Relaxed structures from a DFT study of In in place of one Ni atom 3.8 Å below the Si-terminated NiSi2(111) surface

They can include metastable forms, forms that only their symmetry keeps from distorting, and reference structures, such as a clean host or a free molecule. Many lattices were held, and may come from another functional. Learned potentials proposed many of the starting structures, and made any amorphous part.

A slab (1 In, 15 Ni and 32 Si atoms), relaxed in rev-vdW-DF2 with the first 16 atoms held:
48
Lattice="7.6835 0 0 -3.8417 6.6541 0 0 0 24.5" pbc="T T F"
Si 0 2.218 5.5
Si 3.842 2.218 5.5
Si -1.921 5.545 5.5
Si 1.921 5.545 5.5
Ni 1.921 1.109 6.284
Ni 5.763 1.109 6.284
Ni 0 4.436 6.284
Ni 3.842 4.436 6.284
Si 0 0 7.068
Si 3.842 0 7.068
Si -1.921 3.327 7.068
Si 1.921 3.327 7.068
Si 1.921 1.109 8.637
Si 5.763 1.109 8.637
Si 0 4.436 8.637
Si 3.842 4.436 8.637
Ni 0 0 9.436
Ni 3.842 0.006 9.413
Ni 1.926 3.324 9.413
Ni 5.758 3.324 9.413
Si 0 2.228 10.224
Si 3.842 2.218 10.22
Si -1.912 5.54 10.224
Si 1.912 5.54 10.224
Si 0 0 11.811
Si 3.843 0.001 11.781
Si 1.921 3.326 11.781
Si 5.762 3.327 11.781
Ni -0.001 2.243 12.565
Ni 3.842 2.218 12.551
Ni -1.898 5.533 12.564
Ni 1.9 5.531 12.564
Si 1.915 1.108 13.328
Si 5.766 1.105 13.328
Si 3.844 4.441 13.328
Si 0.001 4.436 13.499
Si 3.842 2.216 14.984
Si -0.009 2.33 14.99
Si -1.819 5.494 14.99
Si 1.828 5.48 14.989
Ni 1.905 1.113 15.613
Ni 5.765 1.09 15.614
Ni 3.855 4.445 15.613
Si -3.841 6.652 16.35
Si -1.905 3.325 16.431
Si 1.913 3.339 16.43
Si -0.008 6.637 16.431
In 0.001 4.429 18.282

A slab (1 In, 15 Ni and 32 Si atoms), relaxed in rev-vdW-DF2 with the first 16 atoms held:
48
Lattice="7.6835 0 0 -3.8417 6.6541 0 0 0 24.5" pbc="T T F"
Si 0 2.218 5.5
Si 3.842 2.218 5.5
Si -1.921 5.545 5.5
Si 1.921 5.545 5.5
Ni 1.921 1.109 6.284
Ni 5.763 1.109 6.284
Ni 0 4.436 6.284
Ni 3.842 4.436 6.284
Si 0 0 7.068
Si 3.842 0 7.068
Si -1.921 3.327 7.068
Si 1.921 3.327 7.068
Si 1.921 1.109 8.637
Si 5.763 1.109 8.637
Si 0 4.436 8.637
Si 3.842 4.436 8.637
Ni 3.863 0.012 9.428
Ni 7.662 0.012 9.428
Ni 5.763 3.303 9.429
Ni 1.921 3.327 9.461
Si -1.921 5.545 10.122
Si 0.018 2.228 10.287
Si 3.824 2.227 10.287
Si 1.921 5.525 10.287
Si 4.012 0.096 11.774
Si 7.514 0.098 11.774
Si 5.763 3.127 11.775
Si 1.921 3.326 11.84
Ni 0.013 2.223 12.727
Ni 3.83 2.222 12.727
Ni 1.921 5.531 12.726
In -1.922 5.541 12.835
Si 5.763 1.108 13.533
Si 1.922 1.347 13.699
Si 0.21 4.315 13.698
Si 3.632 4.314 13.697
Si -0.008 2.212 15.203
Si 3.853 2.212 15.203
Si 1.922 5.557 15.202
Si -1.918 5.547 15.574
Ni 5.764 1.11 15.848
Ni 1.923 1.143 16.006
Ni 0.03 4.421 16.004
Ni 3.816 4.421 16.003
Si 3.89 0.027 16.727
Si 7.639 0.027 16.726
Si 1.923 3.328 16.718
Si 5.764 3.275 16.725

A slab (1 In, 15 Ni and 32 Si atoms), relaxed in rev-vdW-DF2 with the first 16 atoms held:
48
Lattice="7.6835 0 0 -3.8417 6.6541 0 0 0 24.5" pbc="T T F"
Si 0 2.218 5.5
Si 3.842 2.218 5.5
Si -1.921 5.545 5.5
Si 1.921 5.545 5.5
Ni 1.921 1.109 6.284
Ni 5.763 1.109 6.284
Ni 0 4.436 6.284
Ni 3.842 4.436 6.284
Si 0 0 7.068
Si 3.842 0 7.068
Si -1.921 3.327 7.068
Si 1.921 3.327 7.068
Si 1.921 1.109 8.637
Si 5.763 1.109 8.637
Si 0 4.436 8.637
Si 3.842 4.436 8.637
Ni -1.92 3.333 9.408
Ni 1.921 3.327 9.416
Ni -3.837 6.65 9.407
Ni -0.006 6.651 9.406
Si -0.014 2.195 10.213
Si 3.868 2.216 10.212
Si 1.908 5.569 10.212
Si -1.921 5.545 10.358
Si 3.714 0.059 11.784
Si 1.922 3.327 11.753
Si -1.805 3.405 11.786
Si 3.854 6.514 11.785
Ni 0.077 2.042 12.562
Ni 3.957 2.369 12.561
Ni 1.731 5.57 12.56
Si 2.067 1.206 13.29
Si 0.014 4.261 13.288
Si 3.684 4.512 13.285
Si 5.764 1.11 13.393
In -1.92 5.544 14.478
Si 0.015 2.192 14.97
Si 3.861 2.238 14.969
Si 1.894 5.555 14.966
Ni 1.951 1.158 15.674
Ni 0.037 4.388 15.668
Ni 3.779 4.432 15.663
Ni 5.768 1.115 15.758
Si 3.903 0.02 16.486
Si 7.645 0.034 16.483
Si 1.922 3.327 16.467
Si 5.752 3.284 16.478
Si -1.909 5.56 17.459
